Relaxed structures: Im-3m Ta(110) on Fm-3m TiN(100)

9 cells of Ta(110) on 8 of TiN(100), with [1-1-1] along [001]; the film is strained by +4.9% and −1.1% in the plane and −2.0% along its normal. The learned potential PET-MAD placed the film on the substrate, for up to three pairs of terminations. DFT then relaxed up to 6 Å on each side of the interface, with the rest of the substrate held and the rest of the film rigid, and the same atoms of each slab alone.

The interface (N48Ta45Ti48), relaxed in r2SCAN+rVV10:
141
Lattice="5.9858 5.9858 0 -5.9858 5.9858 0 0 0 35.84" pbc="T T F"
N -2.991 2.993 6.952
N 0.001 2.993 6.952
N -5.984 5.985 6.952
N -2.992 5.985 6.952
N 0.001 5.985 6.952
N 2.994 5.985 6.952
N -2.992 8.978 6.952
N 0.001 8.978 6.952
Ti -1.496 4.487 7.135
Ti 1.496 4.487 7.135
Ti -4.489 7.48 7.135
Ti -1.496 7.48 7.135
Ti 1.496 7.48 7.135
Ti 4.489 7.48 7.135
Ti -1.496 10.473 7.135
Ti 1.496 10.473 7.135
Ti -0.002 2.991 9.136
Ti 2.991 2.991 9.136
N -1.497 4.488 9.115
N 1.496 4.488 9.115
Ti -2.995 5.984 9.136
Ti -0.002 5.984 9.136
Ti 2.991 5.984 9.136
Ti 5.984 5.984 9.136
N -4.49 7.481 9.115
N -1.497 7.481 9.115
N 1.496 7.481 9.115
N 4.489 7.481 9.115
Ti -0.002 8.977 9.136
Ti 2.991 8.977 9.136
N -1.497 10.473 9.115
N 1.496 10.473 9.115
Ti 1.494 1.496 11.216
N -0.001 2.992 11.245
N 2.992 2.992 11.245
Ti -1.499 4.489 11.216
Ti 1.494 4.489 11.216
Ti 4.487 4.489 11.216
N -2.993 5.984 11.245
N -0.001 5.984 11.245
N 2.992 5.984 11.245
N 5.985 5.984 11.245
Ti -1.499 7.482 11.216
Ti 1.494 7.482 11.216
Ti 4.487 7.482 11.216
N -0.001 8.977 11.245
N 2.992 8.977 11.245
Ti 1.494 10.475 11.216
N 1.492 1.492 13.333
Ti -0.014 2.999 13.346
N -1.494 4.49 13.33
N 1.491 4.488 13.33
N 4.487 4.49 13.348
Ti 0.011 5.979 13.346
N -1.495 7.486 13.333
N 1.494 7.484 13.335
N 4.489 7.48 13.334
N 1.495 10.474 13.348
Ti -2.986 2.985 13.355
Ti 2.985 3.003 13.359
Ti -2.988 5.974 13.358
Ti 2.982 5.993 13.355
Ti 5.976 5.985 13.375
Ti 0.007 8.979 13.375
N -2.986 2.998 15.45
N -0.005 2.99 15.438
Ti -1.511 4.516 15.446
Ti 1.509 4.461 15.446
N -2.988 5.984 15.45
N 0.003 5.987 15.438
N 2.984 5.98 15.449
N 2.985 2.994 15.451
Ti -4.475 7.44 15.472
Ti -1.514 7.524 15.472
Ti 1.486 7.494 15.459
Ti 4.498 7.469 15.459
N 0 8.981 15.469
Ti -1.484 10.466 15.461
Ti 1.481 10.482 15.46
N -0.003 11.967 15.469
Ti -2.921 2.959 17.499
Ti -0.011 3.003 17.505
Ti 2.927 3.001 17.492
Ti -2.93 5.977 17.491
Ti 0.01 5.974 17.504
Ti 2.92 6.022 17.497
Ti 5.903 6.021 17.529
Ti 0.08 8.941 17.53
N -1.481 1.524 17.625
N 1.479 4.436 17.579
N -1.48 4.541 17.578
N -4.48 7.402 17.572
N 1.479 7.454 17.626
N -1.509 7.56 17.573
N 4.484 4.517 17.915
N 1.498 10.448 17.922
Ta -4.241 6.875 19.717
Ta -1.747 8.074 19.716
Ta 1.277 3.931 19.802
Ta -1.283 5.031 19.796
Ta -1.185 1.871 19.852
Ta 1.178 7.096 19.855
Ta -0.004 10.471 19.886
Ta -3.536 3.613 19.954
Ta 3.528 5.354 19.951
Ta 2.99 7.476 22.149
Ta 1.616 2.173 22.154
Ta -1.028 3.524 22.168
Ta 3.695 4.036 22.188
Ta -3.7 4.93 22.19
Ta 1.022 5.441 22.168
Ta 5.614 6.165 22.169
Ta -1.62 6.791 22.154
Ta 0.366 8.787 22.169
Ta -0.668 1.822 24.437
Ta 1.327 3.817 24.437
Ta -1.333 5.147 24.437
Ta 3.322 5.813 24.437
Ta -3.994 6.478 24.437
Ta 0.662 7.143 24.437
Ta -1.998 8.473 24.437
Ta 2.657 9.138 24.437
Ta -0.003 10.468 24.437
Ta 1.664 2.154 26.76
Ta -0.997 3.485 26.76
Ta 3.659 4.15 26.76
Ta -3.657 4.815 26.76
Ta 0.998 5.48 26.76
Ta 5.654 6.145 26.76
Ta -1.662 6.81 26.76
Ta 2.994 7.475 26.76
Ta 0.333 8.805 26.76
Ta -0.657 1.822 28.911
Ta 1.338 3.817 28.911
Ta -1.322 5.148 28.911
Ta 3.333 5.813 28.911
Ta -3.983 6.478 28.911
Ta 0.673 7.143 28.911
Ta -1.988 8.473 28.911
Ta 2.668 9.138 28.911
Ta 0.008 10.468 28.911

The strained slab of Im-3m Ta(110) alone (Ta45), relaxed in r2SCAN+rVV10:
45
Lattice="5.9858 5.9858 0 -5.9858 5.9858 0 0 0 22.4" pbc="T T F"
Ta -0.66 1.821 6.717
Ta 1.336 3.816 6.716
Ta -1.325 5.147 6.717
Ta 3.33 5.812 6.717
Ta -3.985 6.477 6.716
Ta 0.67 7.142 6.716
Ta -1.99 8.472 6.716
Ta 2.665 9.137 6.717
Ta 0.005 10.467 6.717
Ta 1.667 2.153 8.912
Ta -0.993 3.484 8.912
Ta 3.662 4.149 8.912
Ta -3.654 4.814 8.912
Ta 1.002 5.479 8.912
Ta 5.657 6.144 8.912
Ta -1.658 6.809 8.912
Ta 2.997 7.474 8.912
Ta 0.337 8.805 8.912
Ta -0.662 1.821 11.2
Ta 1.334 3.816 11.2
Ta -1.327 5.146 11.2
Ta 3.329 5.811 11.2
Ta -3.987 6.476 11.2
Ta 0.669 7.141 11.2
Ta -1.992 8.472 11.2
Ta 2.664 9.137 11.2
Ta 0.004 10.467 11.2
Ta 1.67 2.153 13.522
Ta -0.99 3.483 13.522
Ta 3.665 4.148 13.522
Ta -3.651 4.813 13.522
Ta 1.005 5.478 13.522
Ta 5.661 6.143 13.522
Ta -1.655 6.809 13.522
Ta 3 7.474 13.522
Ta 0.34 8.804 13.522
Ta -0.651 1.821 15.674
Ta 1.344 3.816 15.674
Ta -1.316 5.146 15.674
Ta 3.34 5.811 15.674
Ta -3.976 6.476 15.674
Ta 0.679 7.141 15.674
Ta -1.981 8.472 15.674
Ta 2.675 9.137 15.674
Ta 0.014 10.467 15.674
